Relaxed surfaces of CoRh3Ir2P3 (Imm2)

Miller indices refer to the conventional cell with roughly a = 3.9 Å, b = 3.9 Å, c = 16.2 Å. A slab's termination, or an adsorbate's site, needn't be the most stable one. Unless it was free, the lattice is the bulk crystal's, which may come from another functional.

A (001) slab (2 Co, 4 Ir, 6 P and 6 Rh atoms), relaxed in RPBE with the first 11 atoms held:
18
Lattice="5.5355 0 0 0.0011 5.5355 0 0 0 22.6332" pbc="T T F"
P 0 0 6.294
Rh 4.11 1.428 7.343
Rh 1.426 4.107 7.343
Rh 1.393 1.392 7.439
Rh 4.144 4.143 7.439
P 2.768 0 8.749
P 0.001 2.768 8.749
Co 1.384 1.384 10.073
Ir 4.152 1.384 10.064
Ir 1.385 4.152 10.064
Co 4.152 4.152 10.073
P 0 0 11.419
P 2.768 2.768 11.423
Rh 1.438 1.324 12.781
Ir 4.142 1.376 12.766
Ir 1.395 4.159 12.766
Rh 4.099 4.211 12.781
P 0.001 2.768 13.899

A (001) slab with N added as an adsorbate (2 Co, 4 Ir, 1 N, 6 P and 6 Rh atoms), relaxed in RPBE with the first 11 atoms held:
19
Lattice="5.5355 0 0 0.0011 5.5355 0 0 0 22.6332" pbc="T T F"
P 0 0 6.294
Rh 4.11 1.428 7.343
Rh 1.426 4.107 7.343
Rh 1.393 1.392 7.439
Rh 4.144 4.143 7.439
P 2.768 0 8.749
P 0.001 2.768 8.749
Co 1.384 1.384 10.073
Ir 4.152 1.384 10.064
Ir 1.385 4.152 10.064
Co 4.152 4.152 10.073
P 0 0 11.365
P 2.769 2.768 11.37
Rh 1.355 1.409 12.808
Rh 4.183 4.128 12.808
Ir 4.08 1.316 12.872
Ir 1.458 4.22 12.872
N 2.768 0.001 13.597
P 0.001 2.768 14.052

A (001) slab with N added as an adsorbate (2 Co, 4 Ir, 1 N, 6 P and 6 Rh atoms), relaxed in RPBE with the first 11 atoms held:
19
Lattice="5.5355 0 0 0.0011 5.5355 0 0 0 22.6332" pbc="T T F"
P 0.001 2.768 6.244
Rh 1.439 1.325 7.362
Ir 4.141 1.375 7.375
Ir 1.396 4.161 7.375
Rh 4.098 4.211 7.362
P 0 0 8.731
P 2.768 2.768 8.731
Co 1.384 1.384 10.06
Ir 4.152 1.384 10.069
Ir 1.385 4.152 10.069
Co 4.152 4.152 10.06
P 0.001 2.768 11.345
P 2.768 0 11.351
Rh 1.404 1.405 12.808
Rh 4.132 4.13 12.808
Rh 4.122 1.414 12.86
Rh 1.415 4.121 12.86
N 2.768 2.768 13.544
P 0 0 14.011

A (001) slab with O added as an adsorbate (2 Co, 4 Ir, 1 O, 6 P and 6 Rh atoms), relaxed in RPBE with the first 11 atoms held:
19
Lattice="5.5355 0 0 0.0011 5.5355 0 0 0 22.6332" pbc="T T F"
P 0.001 2.768 6.244
Rh 1.439 1.325 7.362
Ir 4.141 1.375 7.375
Ir 1.396 4.161 7.375
Rh 4.098 4.211 7.362
P 0 0 8.731
P 2.768 2.768 8.731
Co 1.384 1.384 10.06
Ir 4.152 1.384 10.069
Ir 1.385 4.152 10.069
Co 4.152 4.152 10.06
P 2.768 0 11.407
P 0 2.768 11.398
Rh 1.396 1.4 12.698
Rh 4.141 4.136 12.698
Rh 4.107 1.429 12.788
Rh 1.429 4.107 12.788
P 0 0 13.922
O 0 0 15.426

A (001) slab with O added as an adsorbate (2 Co, 4 Ir, 1 O, 6 P and 6 Rh atoms), relaxed in RPBE with the first 11 atoms held:
19
Lattice="5.5355 0 0 0.0011 5.5355 0 0 0 22.6332" pbc="T T F"
P 0 0 6.294
Rh 4.11 1.428 7.343
Rh 1.426 4.107 7.343
Rh 1.393 1.392 7.439
Rh 4.144 4.143 7.439
P 2.768 0 8.749
P 0.001 2.768 8.749
Co 1.384 1.384 10.073
Ir 4.152 1.384 10.064
Ir 1.385 4.152 10.064
Co 4.152 4.152 10.073
P 0 0 11.425
P 2.768 2.768 11.434
Rh 1.442 1.323 12.774
Ir 4.141 1.37 12.764
Ir 1.396 4.166 12.764
Rh 4.094 4.213 12.774
P 0.001 2.768 13.953
O 0.001 2.768 15.456
